Relaxed point defects in Y3CaGaZnSe8 (Pmn21)

Each is one defect in a periodic cell, named by the atoms that it adds and removes. Nearby atoms may have rearranged, and its site needn't be the most stable one. Unless it was free, the lattice is the bulk crystal's, which may come from another functional.

One interstitial Ca atom (Ca5Ga4Se32Y12Zn4, charge +2), relaxed in r2SCAN+rVV10:
57
Lattice="-8.2446 0 6.5813 -8.2446 0 -6.5813 0 -14.1826 0" pbc="T T T"
Zn -8.244 -9.249 -5.974
Se -8.246 -11.627 -5.027
Se -8.246 -4.74 -5.04
Se -10.083 -1.287 -4.951
Se -6.408 -1.286 -4.952
Se -10.203 -8.19 -4.928
Se -6.285 -8.193 -4.931
Ga -8.246 -2.626 -4.001
Y -10.309 -10.53 -3.372
Y -6.18 -10.53 -3.373
Ca -8.245 -13.876 -3.275
Y -8.242 -6.956 -3.198
Zn -12.367 -4.828 -2.67
Zn -4.122 -4.83 -2.67
Se -8.244 -9.392 -1.789
Se -14.225 -12.894 -1.699
Se -2.265 -12.893 -1.701
Se -12.355 -2.559 -1.685
Se -4.139 -2.559 -1.686
Se -10.393 -12.886 -1.635
Se -6.1 -12.885 -1.634
Se -12.343 -9.586 -1.619
Se -4.146 -9.585 -1.619
Se -14.31 -5.983 -1.642
Se -10.402 -5.956 -1.647
Se -6.085 -5.96 -1.644
Se -2.177 -5.979 -1.645
Se -8.246 -2.276 -1.622
Ga -12.381 -11.816 -0.645
Ga -4.11 -11.816 -0.646
Y -14.373 -3.605 -0.109
Y -10.349 -3.589 -0.058
Y -6.141 -3.59 -0.058
Y -2.118 -3.604 -0.111
Y -12.345 -7.234 0.041
Y -4.138 -7.233 0.042
Ca -8.248 -13.952 0.233
Zn -8.244 -9.306 0.62
Se -12.38 -4.813 1.507
Se -4.111 -4.811 1.507
Se -8.246 -11.552 1.648
Se -8.245 -4.63 1.603
Se -12.361 -11.869 1.716
Se -4.128 -11.87 1.715
Se -10.201 -8.186 1.656
Se -6.286 -8.191 1.653
Se -10.177 -1.341 1.662
Se -6.317 -1.34 1.661
Ga -8.246 -2.413 2.617
Y -10.285 -10.554 3.236
Y -6.204 -10.557 3.235
Ca -12.365 -0.241 3.224
Ca -4.127 -0.243 3.223
Y -8.241 -6.909 3.33
Se -8.244 -9.343 4.808
Se -8.245 -2.396 4.986
Ca -8.246 -13.978 6.278

One interstitial Ca atom (Ca5Ga4Se32Y12Zn4, charge +1, atomic moments summing to 0.6 μB), relaxed in r2SCAN+rVV10:
57
Lattice="-8.2446 0 6.5813 -8.2446 0 -6.5813 0 -14.1826 0" pbc="T T T"
Zn -8.244 -9.258 -5.971
Se -8.246 -11.632 -5.042
Se -8.246 -4.735 -5.034
Se -10.086 -1.293 -4.952
Se -6.405 -1.294 -4.953
Se -10.205 -8.182 -4.94
Se -6.284 -8.184 -4.943
Ga -8.246 -2.619 -3.997
Y -10.307 -10.54 -3.375
Y -6.184 -10.54 -3.376
Ca -8.244 -13.862 -3.286
Y -8.244 -7 -3.219
Zn -12.366 -4.819 -2.673
Zn -4.124 -4.821 -2.673
Se -8.246 -9.394 -1.783
Se -14.242 -12.898 -1.705
Se -6.113 -12.891 -1.651
Se -2.248 -12.899 -1.706
Se -6.092 -5.952 -1.655
Se -10.396 -5.945 -1.658
Se -12.358 -2.548 -1.685
Se -4.138 -2.549 -1.686
Se -10.377 -12.896 -1.649
Se -12.341 -9.587 -1.616
Se -4.151 -9.588 -1.616
Se -14.31 -5.974 -1.645
Se -2.178 -5.968 -1.648
Se -8.246 -2.274 -1.614
Ga -12.378 -11.829 -0.628
Ga -4.111 -11.831 -0.627
Y -14.37 -3.607 -0.105
Y -10.351 -3.593 -0.062
Y -6.14 -3.596 -0.064
Y -2.122 -3.605 -0.105
Y -12.338 -7.258 0.02
Y -4.144 -7.258 0.02
Ca -8.245 -13.931 0.234
Zn -8.244 -9.295 0.624
Se -12.376 -4.822 1.502
Se -4.114 -4.822 1.502
Se -8.245 -11.533 1.645
Se -8.245 -4.631 1.605
Se -10.206 -8.175 1.667
Se -6.281 -8.179 1.664
Se -10.177 -1.346 1.66
Se -6.313 -1.347 1.658
Se -12.369 -11.854 1.758
Se -4.119 -11.856 1.759
Ga -8.245 -2.413 2.619
Y -10.305 -10.564 3.242
Y -6.185 -10.565 3.241
Ca -12.365 -0.208 3.233
Ca -4.127 -0.209 3.233
Y -8.242 -6.938 3.331
Se -8.245 -9.351 4.804
Se -8.245 -2.4 4.992
Ca -8.246 -13.965 6.277

One interstitial Y atom (Ca4Ga4Se32Y13Zn4, charge +3), loosely relaxed in r2SCAN+rVV10:
57
Lattice="-8.2446 0 6.5813 -8.2446 0 -6.5813 0 -14.1826 0" pbc="T T T"
Zn -8.2 -9.762 -5.927
Se -10.051 -8.205 -4.939
Se -6.362 -8.2 -4.942
Se -8.209 -4.605 -4.873
Se -10.138 -1.233 -4.925
Se -6.288 -1.232 -4.92
Se -8.198 -11.805 -4.79
Ga -8.215 -2.151 -3.897
Y -10.236 -10.65 -3.24
Y -6.161 -10.642 -3.246
Y -8.217 -6.875 -2.955
Zn -12.291 -4.692 -2.711
Zn -4.168 -4.694 -2.708
Se -8.198 -9.362 -1.734
Se -14.375 -5.921 -1.662
Se -12.35 -2.508 -1.681
Se -4.086 -2.513 -1.679
Se -10.433 -12.906 -1.609
Se -5.979 -12.894 -1.607
Se -14.263 -12.842 -1.621
Se -2.15 -12.849 -1.623
Se -12.327 -9.562 -1.614
Se -4.067 -9.561 -1.622
Se -10.466 -5.929 -1.619
Se -5.966 -5.949 -1.607
Se -8.21 -2.346 -1.561
Ga -12.336 -11.833 -0.624
Ga -4.071 -11.83 -0.624
Ca -8.202 -13.946 -0.027
Y -12.321 -7.27 0.049
Y -4.083 -7.272 0.045
Y -16.454 -6.813 -0.024
Y -10.333 -3.5 -0.029
Y -6.095 -3.516 -0.025
Y -2.097 -3.452 -0.03
Y -14.325 -3.448 -0.022
Zn -8.196 -9.46 0.655
Se -12.349 -4.846 1.503
Se -4.07 -4.848 1.499
Se -10.183 -8.26 1.608
Se -6.216 -8.257 1.616
Se -8.218 -4.503 1.619
Se -6.284 -1.253 1.646
Se -10.13 -1.241 1.647
Se -12.345 -11.781 1.746
Se -4.054 -11.775 1.747
Se -8.196 -11.649 1.709
Ga -8.21 -2.247 2.652
Y -8.204 -6.895 2.974
Y -10.249 -10.612 3.257
Y -6.147 -10.605 3.261
Ca -12.3 -0.148 3.256
Ca -4.124 -0.145 3.253
Se -8.202 -9.206 4.843
Se -10.289 -5.922 4.914
Se -8.21 -2.352 5.025
Ca -8.209 -13.98 6.486

One interstitial Y atom (Ca4Ga4Se32Y13Zn4, charge +2, atomic moments summing to 0.7 μB), relaxed in r2SCAN+rVV10:
57
Lattice="-8.2446 0 6.5813 -8.2446 0 -6.5813 0 -14.1826 0" pbc="T T T"
Zn -8.203 -9.764 -5.928
Se -10.091 -8.251 -4.961
Se -6.322 -8.25 -4.963
Se -8.21 -4.573 -4.872
Se -10.144 -1.221 -4.933
Se -6.277 -1.221 -4.93
Se -8.203 -11.807 -4.777
Ga -8.212 -2.145 -3.919
Y -10.238 -10.627 -3.242
Y -6.166 -10.624 -3.247
Y -8.211 -6.898 -3.1
Zn -12.242 -4.699 -2.681
Zn -4.186 -4.69 -2.703
Se -8.202 -9.345 -1.736
Se -14.319 -5.909 -1.66
Se -2.102 -5.903 -1.664
Se -12.338 -2.501 -1.664
Se -4.088 -2.504 -1.665
Se -10.437 -12.896 -1.607
Se -5.979 -12.89 -1.606
Se -14.263 -12.838 -1.627
Se -2.152 -12.844 -1.627
Se -12.334 -9.565 -1.615
Se -4.069 -9.564 -1.617
Se -10.417 -5.947 -1.613
Se -5.994 -5.947 -1.621
Se -8.209 -2.332 -1.572
Ga -12.341 -11.828 -0.617
Ga -4.071 -11.827 -0.618
Ca -8.207 -13.946 -0.025
Y -12.315 -7.255 0.041
Y -4.094 -7.251 0.041
Y -14.339 -3.472 -0.026
Y -10.317 -3.523 -0.034
Y -6.102 -3.532 -0.032
Y -2.085 -3.474 -0.026
Zn -8.2 -9.423 0.656
Se -12.346 -4.835 1.501
Se -4.072 -4.836 1.518
Se -10.18 -8.241 1.628
Se -6.227 -8.237 1.632
Se -8.213 -4.531 1.632
Se -10.13 -1.253 1.645
Se -6.289 -1.258 1.645
Se -8.201 -11.636 1.697
Se -12.346 -11.79 1.754
Se -4.06 -11.787 1.753
Ga -8.211 -2.277 2.646
Y -8.205 -6.9 3.116
Y -10.249 -10.593 3.25
Y -6.154 -10.587 3.249
Ca -12.298 -0.152 3.261
Ca -4.124 -0.15 3.257
Se -8.204 -9.273 4.846
Se -8.211 -2.343 5.024
Ca -8.208 -13.974 6.489
Y -8.21 -6.817 6.542

One interstitial Ga atom (Ca4Ga5Se32Y12Zn4, charge +3), relaxed in r2SCAN+rVV10:
57
Lattice="-8.2446 0 6.5813 -8.2446 0 -6.5813 0 -14.1826 0" pbc="T T T"
Zn -8.178 -9.222 -6.016
Se -6.311 -8.078 -4.957
Se -10.168 -1.245 -4.996
Se -8.159 -11.65 -4.919
Se -10.159 -8.31 -4.913
Se -8.144 -4.477 -4.888
Se -6.31 -1.178 -4.813
Ga -6.382 -13.075 -4.181
Ga -8.377 -2.286 -3.862
Y -10.34 -10.615 -3.242
Y -6.196 -10.151 -3.176
Y -8.293 -6.809 -3.238
Zn -4.115 -4.934 -2.664
Zn -12.36 -4.799 -2.661
Se -6.101 -12.809 -1.752
Se -14.344 -12.95 -1.698
Se -2.172 -12.832 -1.673
Se -8.347 -9.261 -1.746
Se -14.291 -6.025 -1.666
Se -12.356 -2.555 -1.651
Se -10.504 -12.94 -1.64
Se -12.435 -9.642 -1.592
Se -4.016 -9.54 -1.592
Se -6.067 -6.052 -1.614
Se -10.417 -5.954 -1.633
Se -2.151 -6.023 -1.596
Se -4.128 -2.679 -1.643
Se -8.244 -2.331 -1.53
Ga -12.452 -11.921 -0.7
Ga -4.038 -11.775 -0.672
Y -14.378 -3.698 -0.185
Ca -8.283 -13.996 -0.038
Y -12.312 -7.242 0.024
Y -10.346 -3.597 -0.024
Y -6.16 -3.65 -0.037
Y -2.069 -3.632 -0.044
Y -4.108 -7.231 0.124
Zn -8.246 -9.326 0.658
Se -12.4 -4.821 1.509
Se -4.094 -4.824 1.538
Se -8.291 -11.62 1.564
Se -10.11 -1.306 1.624
Se -6.309 -1.296 1.57
Se -4.12 -11.9 1.676
Se -10.225 -8.213 1.679
Se -6.288 -8.233 1.671
Se -8.249 -4.613 1.667
Se -12.537 -11.925 1.753
Ga -8.181 -2.352 2.611
Y -10.232 -10.566 3.214
Y -6.233 -10.64 3.18
Ca -4.155 -0.272 3.217
Y -8.25 -6.92 3.333
Ca -12.06 -0.416 3.411
Se -8.227 -9.396 4.782
Se -8.232 -2.392 4.993
Ca -8.319 -14.049 6.391

One interstitial Ga atom (Ca4Ga5Se32Y12Zn4, charge +1), relaxed in r2SCAN+rVV10:
57
Lattice="-8.2446 0 6.5813 -8.2446 0 -6.5813 0 -14.1826 0" pbc="T T T"
Zn -8.245 -9.251 -5.978
Se -8.249 -11.609 -4.992
Se -8.245 -4.687 -5.009
Se -10.196 -8.194 -4.916
Se -6.293 -8.198 -4.919
Se -10.113 -1.299 -4.937
Se -6.379 -1.297 -4.936
Ga -8.247 -2.528 -3.966
Ga -8.243 -13.773 -3.288
Y -10.301 -10.546 -3.33
Y -6.191 -10.546 -3.333
Y -8.242 -6.923 -3.208
Zn -12.366 -4.829 -2.665
Zn -4.122 -4.829 -2.666
Se -8.245 -9.359 -1.781
Se -14.279 -12.899 -1.695
Se -2.212 -12.897 -1.695
Se -12.349 -2.565 -1.675
Se -4.144 -2.564 -1.677
Se -10.47 -12.861 -1.633
Se -6.024 -12.86 -1.636
Se -12.4 -9.578 -1.638
Se -4.092 -9.577 -1.638
Se -14.315 -5.978 -1.637
Se -10.419 -5.98 -1.632
Se -6.069 -5.983 -1.63
Se -2.172 -5.974 -1.64
Se -8.245 -2.42 -1.586
Ga -12.425 -11.814 -0.641
Ga -4.067 -11.813 -0.642
Y -14.383 -3.59 -0.095
Y -2.107 -3.589 -0.098
Ca -8.247 -13.997 -0.017
Y -12.36 -7.254 0.046
Y -4.124 -7.252 0.046
Y -10.344 -3.607 -0.038
Y -6.146 -3.608 -0.037
Zn -8.244 -9.351 0.624
Se -12.39 -4.83 1.512
Se -4.097 -4.828 1.512
Se -8.248 -11.621 1.592
Se -10.163 -1.303 1.625
Se -6.328 -1.301 1.624
Se -12.395 -11.851 1.73
Se -4.095 -11.854 1.729
Se -10.195 -8.203 1.653
Se -6.291 -8.209 1.65
Se -8.244 -4.608 1.661
Ga -8.245 -2.35 2.619
Y -10.265 -10.598 3.204
Y -6.225 -10.602 3.202
Ca -12.359 -0.23 3.234
Ca -4.132 -0.232 3.235
Y -8.241 -6.929 3.335
Se -8.244 -9.367 4.795
Se -8.244 -2.355 4.995
Ca -8.246 -13.975 6.404

One interstitial Ga atom (Ca4Ga5Se32Y12Zn4, charge +2, atomic moments summing to 0.7 μB), loosely relaxed in r2SCAN+rVV10:
57
Lattice="-8.2446 0 6.5813 -8.2446 0 -6.5813 0 -14.1826 0" pbc="T T T"
Zn -8.244 -9.151 -6.022
Se -8.249 -11.676 -4.998
Se -8.245 -4.682 -4.976
Se -10.194 -8.212 -4.915
Se -6.294 -8.215 -4.917
Se -10.042 -1.201 -4.873
Se -6.449 -1.199 -4.872
Ga -8.246 -2.553 -3.91
Ga -8.242 -13.717 -3.463
Y -10.32 -10.558 -3.347
Y -6.172 -10.559 -3.349
Y -8.242 -6.945 -3.176
Zn -12.374 -4.822 -2.65
Zn -4.115 -4.822 -2.651
Se -8.245 -9.404 -1.789
Se -14.228 -12.902 -1.694
Se -10.387 -12.93 -1.723
Se -6.107 -12.928 -1.722
Se -2.262 -12.899 -1.693
Se -12.362 -2.56 -1.65
Se -4.132 -2.559 -1.65
Se -12.364 -9.585 -1.633
Se -4.128 -9.583 -1.634
Se -14.324 -5.967 -1.609
Se -10.418 -5.972 -1.63
Se -6.07 -5.975 -1.626
Se -2.164 -5.962 -1.613
Se -8.245 -2.363 -1.558
Ga -12.369 -11.821 -0.665
Ga -4.123 -11.818 -0.665
Y -14.388 -3.591 -0.074
Y -2.102 -3.589 -0.076
Ca -8.248 -13.982 0.033
Y -10.348 -3.603 -0.026
Y -6.142 -3.604 -0.024
Y -12.347 -7.242 0.054
Y -4.135 -7.24 0.053
Zn -8.244 -9.341 0.624
Se -12.397 -4.818 1.528
Se -4.091 -4.817 1.529
Se -8.248 -11.608 1.612
Se -10.16 -1.311 1.637
Se -6.334 -1.309 1.637
Se -12.368 -11.883 1.698
Se -4.123 -11.885 1.696
Se -10.194 -8.198 1.664
Se -6.291 -8.205 1.661
Se -8.245 -4.615 1.66
Ga -8.247 -2.367 2.624
Y -10.282 -10.594 3.201
Y -6.208 -10.598 3.2
Ca -12.339 -0.258 3.226
Ca -4.152 -0.262 3.224
Y -8.241 -6.916 3.343
Se -8.243 -9.386 4.788
Se -8.245 -2.382 5.004
Ca -8.245 -13.979 6.299

Se in place of one Ca atom (Ca3Ga4Se33Y12Zn4, charge +2), loosely relaxed in r2SCAN+rVV10:
56
Lattice="-8.2446 0 6.5813 -8.2446 0 -6.5813 0 -14.1826 0" pbc="T T T"
Zn -8.247 -9.389 -5.969
Se -10.179 -1.247 -5.015
Se -6.33 -1.247 -5.014
Se -8.255 -11.631 -4.944
Se -10.198 -8.214 -4.939
Se -6.3 -8.217 -4.939
Se -8.251 -4.5 -4.849
Ga -8.255 -2.196 -3.963
Y -10.244 -10.561 -3.329
Y -6.264 -10.566 -3.326
Y -8.247 -6.895 -3.293
Ca -12.26 -0.213 -3.299
Ca -4.253 -0.203 -3.294
Zn -12.403 -4.857 -2.693
Zn -4.1 -4.86 -2.688
Se -8.254 -9.299 -1.767
Se -10.419 -5.955 -1.66
Se -6.084 -5.957 -1.653
Se -12.419 -2.578 -1.727
Se -4.081 -2.578 -1.733
Se -14.193 -12.96 -1.633
Se -2.315 -12.953 -1.633
Se -12.345 -9.642 -1.575
Se -4.165 -9.64 -1.572
Se -14.332 -6.003 -1.63
Se -2.166 -6.001 -1.631
Se -10.321 -12.904 -1.515
Se -6.183 -12.903 -1.525
Se -8.255 -2.119 -1.539
Ga -12.328 -11.888 -0.573
Ga -4.183 -11.887 -0.572
Y -10.346 -3.572 -0.162
Y -6.155 -3.564 -0.162
Y -14.414 -3.596 -0.061
Y -2.086 -3.593 -0.065
Se -8.263 -13.915 0.132
Y -12.354 -7.257 0.054
Y -4.145 -7.253 0.054
Zn -8.252 -9.417 0.615
Se -12.321 -4.783 1.483
Se -4.178 -4.778 1.479
Se -10.057 -1.085 1.515
Se -6.448 -1.092 1.511
Se -8.259 -11.771 1.602
Se -8.25 -4.536 1.614
Se -10.198 -8.302 1.665
Se -6.302 -8.312 1.662
Se -12.415 -11.865 1.793
Se -4.092 -11.872 1.797
Ga -8.248 -2.322 2.611
Y -10.349 -10.64 3.312
Y -6.158 -10.65 3.31
Y -8.246 -6.945 3.311
Se -8.25 -9.41 4.769
Se -8.25 -2.313 4.966
Ca -8.256 -13.929 6.491

Se in place of one Ca atom (Ca3Ga4Se33Y12Zn4, charge -2), loosely relaxed in r2SCAN+rVV10:
56
Lattice="-8.2446 0 6.5813 -8.2446 0 -6.5813 0 -14.1826 0" pbc="T T T"
Zn -8.175 -9.324 -5.975
Se -8.203 -11.586 -4.975
Se -10.154 -8.182 -4.951
Se -6.258 -8.17 -4.913
Se -8.231 -4.614 -4.934
Se -10.113 -1.289 -4.938
Se -6.283 -1.319 -4.94
Ga -8.2 -2.365 -3.907
Y -10.259 -10.587 -3.367
Y -6.194 -10.594 -3.28
Y -8.232 -6.895 -3.226
Zn -12.324 -4.865 -2.693
Zn -4.117 -4.725 -2.665
Se -8.25 -9.312 -1.775
Se -12.428 -2.62 -1.767
Se -14.284 -12.858 -1.682
Se -6.01 -12.891 -1.679
Se -10.439 -12.822 -1.706
Se -4.025 -9.567 -1.67
Se -12.393 -9.518 -1.743
Se -6.036 -5.943 -1.652
Se -2.133 -5.915 -1.673
Se -14.283 -6 -1.627
Se -10.35 -5.862 -1.592
Se -4.129 -2.487 -1.609
Se -8.169 -2.25 -1.579
Ga -4.094 -11.872 -0.752
Ga -12.347 -11.772 -0.747
Y -6.163 -3.508 -0.065
Ca -16.44 -13.973 -0.029
Y -12.297 -7.251 0.021
Y -4.077 -7.247 -0.012
Y -14.315 -3.629 0.013
Y -2.089 -3.563 -0.04
Y -10.322 -3.273 -0.023
Zn -8.205 -9.401 0.641
Se -10.449 -0.468 0.608
Se -8.225 -11.667 1.508
Se -12.284 -4.853 1.507
Se -4.105 -4.852 1.48
Se -4.062 -11.839 1.648
Se -12.388 -11.622 1.64
Se -10.139 -8.169 1.642
Se -6.24 -8.203 1.618
Se -8.161 -4.65 1.605
Se -6.327 -1.226 1.599
Se -10.237 -1.938 2.471
Ga -7.903 -2.48 2.755
Y -10.178 -10.609 3.149
Y -6.233 -10.647 3.109
Ca -12.326 -0.039 3.069
Ca -4.111 -0.198 3.234
Y -8.186 -6.912 3.312
Se -8.189 -9.344 4.769
Se -10.364 -12.876 4.86
Se -8.113 -2.403 5.131

Se in place of one Ca atom (Ca3Ga4Se33Y12Zn4, charge -4), relaxed in r2SCAN+rVV10:
56
Lattice="-8.2446 0 6.5813 -8.2446 0 -6.5813 0 -14.1826 0" pbc="T T T"
Zn -8.174 -9.269 -5.899
Se -8.172 -11.513 -4.989
Se -8.255 -4.648 -4.977
Se -6.373 -1.315 -4.872
Se -10.179 -8.257 -4.838
Se -6.245 -8.125 -4.84
Ga -8.311 -2.4 -3.92
Y -6.171 -10.615 -3.25
Y -8.257 -6.949 -3.212
Y -10.253 -10.826 -3.101
Zn -12.35 -4.799 -2.655
Zn -4.135 -4.8 -2.679
Se -9.807 -13.591 -2.626
Se -12.314 -9.361 -1.778
Se -14.268 -12.957 -1.674
Se -8.198 -9.304 -1.704
Se -2.176 -5.993 -1.662
Se -12.363 -2.529 -1.67
Se -4.118 -2.533 -1.704
Se -6.066 -12.868 -1.55
Se -2.174 -12.858 -1.591
Se -4.048 -9.542 -1.572
Se -6.034 -5.99 -1.598
Se -14.324 -5.906 -1.625
Se -10.389 -5.892 -1.607
Se -8.233 -2.435 -1.568
Se -10.341 -12.319 -0.715
Ga -4.146 -11.835 -0.641
Y -2.075 -3.611 -0.138
Y -6.155 -3.547 -0.066
Ca -16.435 -13.921 -0.04
Y -12.346 -7.337 -0.023
Y -14.374 -3.55 -0.024
Y -10.315 -3.489 -0.007
Ga -12.395 -13.611 0.076
Y -4.073 -7.287 0.128
Zn -8.193 -9.436 0.717
Se -12.357 -4.844 1.497
Se -4.086 -4.81 1.507
Se -1.938 -1.369 1.508
Se -6.327 -1.293 1.546
Se -4.117 -11.77 1.747
Se -10.151 -8.164 1.669
Se -6.253 -8.189 1.688
Se -8.228 -4.581 1.666
Se -10.204 -1.296 1.704
Se -8.112 -11.612 1.775
Se -12.35 -11.545 1.797
Ga -8.223 -2.246 2.592
Ca -4.213 -0.195 3.116
Y -10.198 -10.596 3.245
Ca -12.383 -0.016 3.212
Y -8.203 -6.911 3.303
Y -6.123 -10.593 3.426
Se -8.214 -9.249 4.859
Se -8.207 -2.342 5.007

Se in place of one Ca atom (Ca3Ga4Se33Y12Zn4, charge -1, atomic moments summing to 0.7 μB), relaxed in r2SCAN+rVV10:
56
Lattice="-8.2446 0 6.5813 -8.2446 0 -6.5813 0 -14.1826 0" pbc="T T T"
Zn -8.17 -9.33 -5.964
Se -8.2 -11.586 -4.95
Se -10.115 -1.285 -4.956
Se -6.304 -1.297 -4.958
Se -10.148 -8.181 -4.939
Se -6.246 -8.172 -4.91
Se -8.212 -4.592 -4.925
Ga -8.212 -2.341 -3.906
Y -10.247 -10.552 -3.36
Y -6.195 -10.578 -3.257
Y -8.208 -6.895 -3.239
Zn -12.311 -4.891 -2.699
Zn -4.077 -4.778 -2.672
Se -8.251 -9.296 -1.763
Se -12.391 -2.622 -1.767
Se -14.271 -12.878 -1.681
Se -2.16 -12.879 -1.702
Se -4.021 -9.56 -1.653
Se -12.39 -9.528 -1.715
Se -6.019 -5.946 -1.657
Se -2.109 -5.938 -1.652
Se -4.069 -2.515 -1.672
Se -10.431 -12.839 -1.644
Se -6.058 -12.844 -1.602
Se -14.279 -5.986 -1.623
Se -10.341 -5.888 -1.599
Se -8.157 -2.227 -1.568
Ga -12.376 -11.763 -0.712
Ga -4.106 -11.848 -0.716
Y -6.121 -3.51 -0.11
Y -10.263 -3.38 -0.066
Y -4.08 -7.252 0.004
Y -12.299 -7.247 0.038
Y -14.316 -3.612 -0.001
Y -2.067 -3.579 -0.041
Se -10.744 -0.547 0.404
Zn -8.208 -9.419 0.65
Se -8.234 -11.688 1.524
Se -12.256 -4.817 1.501
Se -4.101 -4.837 1.477
Se -6.241 -8.214 1.626
Se -8.149 -4.651 1.592
Se -6.305 -1.225 1.561
Se -4.041 -11.835 1.687
Se -12.396 -11.662 1.675
Se -10.14 -8.176 1.65
Se -10.193 -1.705 2.377
Ga -7.839 -2.518 2.713
Y -6.232 -10.657 3.119
Y -10.185 -10.614 3.166
Ca -4.109 -0.205 3.214
Ca -12.447 -0.029 3.192
Y -8.182 -6.941 3.328
Se -8.183 -9.362 4.785
Se -8.136 -2.381 5.063
Ca -8.214 -13.942 6.537

Se in place of one Ca atom (Ca3Ga4Se33Y12Zn4, charge -3, atomic moments summing to 0.6 μB), relaxed in r2SCAN+rVV10:
56
Lattice="-8.2446 0 6.5813 -8.2446 0 -6.5813 0 -14.1826 0" pbc="T T T"
Zn -8.181 -9.268 -5.899
Se -8.172 -11.518 -4.997
Se -8.226 -4.635 -4.971
Se -6.335 -1.29 -4.906
Se -10.188 -8.274 -4.827
Se -6.241 -8.149 -4.835
Ga -8.271 -2.392 -3.925
Y -6.223 -10.618 -3.219
Y -8.253 -6.952 -3.214
Ca -4.162 -0.071 -3.25
Y -10.249 -10.838 -3.102
Se -9.85 -13.618 -2.689
Zn -12.341 -4.791 -2.657
Zn -4.16 -4.829 -2.696
Se -14.21 -12.967 -1.67
Se -12.292 -9.464 -1.677
Se -8.221 -9.316 -1.678
Se -2.183 -5.999 -1.672
Se -4.121 -2.568 -1.691
Se -12.363 -2.509 -1.692
Se -2.182 -12.854 -1.566
Se -4.059 -9.538 -1.605
Se -6.048 -5.996 -1.589
Se -14.315 -5.918 -1.638
Se -10.389 -5.901 -1.612
Se -8.22 -2.394 -1.577
Se -6.09 -12.854 -1.509
Se -10.144 -12.441 -0.681
Ga -4.159 -11.804 -0.634
Ga -12.376 -13.192 -0.057
Y -6.163 -3.553 -0.053
Y -2.065 -3.63 -0.141
Ca -16.445 -13.933 -0.033
Y -12.345 -7.329 -0.023
Y -14.362 -3.553 -0.047
Y -10.319 -3.48 -0.035
Y -4.062 -7.282 0.117
Zn -8.189 -9.465 0.747
Se -12.354 -4.849 1.48
Se -4.082 -4.811 1.51
Se -1.912 -1.373 1.498
Se -6.412 -1.259 1.516
Se -4.117 -11.764 1.749
Se -10.157 -8.205 1.675
Se -6.254 -8.181 1.684
Se -8.257 -4.561 1.667
Se -10.283 -1.299 1.703
Se -12.378 -11.634 1.849
Se -8.092 -11.646 1.824
Ga -8.284 -2.225 2.586
Ca -4.237 -0.255 3.02
Y -10.166 -10.603 3.281
Y -8.217 -6.895 3.298
Y -6.089 -10.519 3.399
Se -8.2 -9.245 4.857
Se -8.212 -2.33 4.993

Se in place of one Y atom (Ca4Ga4Se33Y11Zn4, charge -1), loosely relaxed in r2SCAN+rVV10:
56
Lattice="-8.2446 0 6.5813 -8.2446 0 -6.5813 0 -14.1826 0" pbc="T T T"
Zn -8.258 -9.357 -5.943
Se -8.289 -11.619 -4.94
Se -6.306 -8.26 -4.891
Se -10.212 -8.215 -4.909
Se -8.137 -4.639 -4.935
Se -10.132 -1.33 -4.939
Se -6.4 -1.171 -4.788
Ga -8.258 -2.49 -3.92
Y -10.293 -10.571 -3.304
Y -6.24 -10.629 -3.336
Y -8.248 -6.876 -3.253
Zn -4.041 -4.854 -2.699
Zn -12.432 -5.007 -2.619
Se -12.193 -2.66 -1.859
Se -8.242 -9.356 -1.767
Se -6.016 -12.934 -1.659
Se -14.294 -12.842 -1.679
Se -10.463 -12.893 -1.65
Se -2.196 -12.867 -1.643
Se -12.376 -9.571 -1.592
Se -4.143 -9.601 -1.641
Se -14.357 -6.012 -1.601
Se -10.4 -6.028 -1.584
Se -6.051 -5.981 -1.64
Se -2.144 -6.025 -1.593
Se -4.025 -2.607 -1.616
Se -8.274 -2.386 -1.535
Ga -12.378 -11.827 -0.65
Ga -4.124 -11.843 -0.649
Se -14.303 -2.275 -0.511
Ca -8.247 -13.98 -0.072
Y -6.12 -3.599 -0.089
Y -4.134 -7.274 0.039
Y -12.449 -7.154 0.094
Y -10.387 -3.685 0.058
Y -2.028 -3.711 0.076
Zn -8.286 -9.374 0.64
Se -4.148 -4.88 1.536
Se -12.442 -4.78 1.526
Se -8.245 -11.645 1.633
Se -6.31 -8.229 1.629
Se -10.159 -1.287 1.598
Se -6.298 -1.271 1.604
Se -12.379 -11.887 1.732
Se -4.128 -11.831 1.728
Se -10.201 -8.2 1.678
Se -8.193 -4.58 1.688
Ga -8.214 -2.302 2.58
Y -10.284 -10.579 3.208
Y -6.218 -10.564 3.244
Ca -4.11 -0.199 3.241
Ca -12.288 -0.255 3.303
Y -8.18 -6.912 3.389
Se -8.267 -9.375 4.812
Se -8.413 -2.252 4.96
Ca -8.238 -13.935 6.542
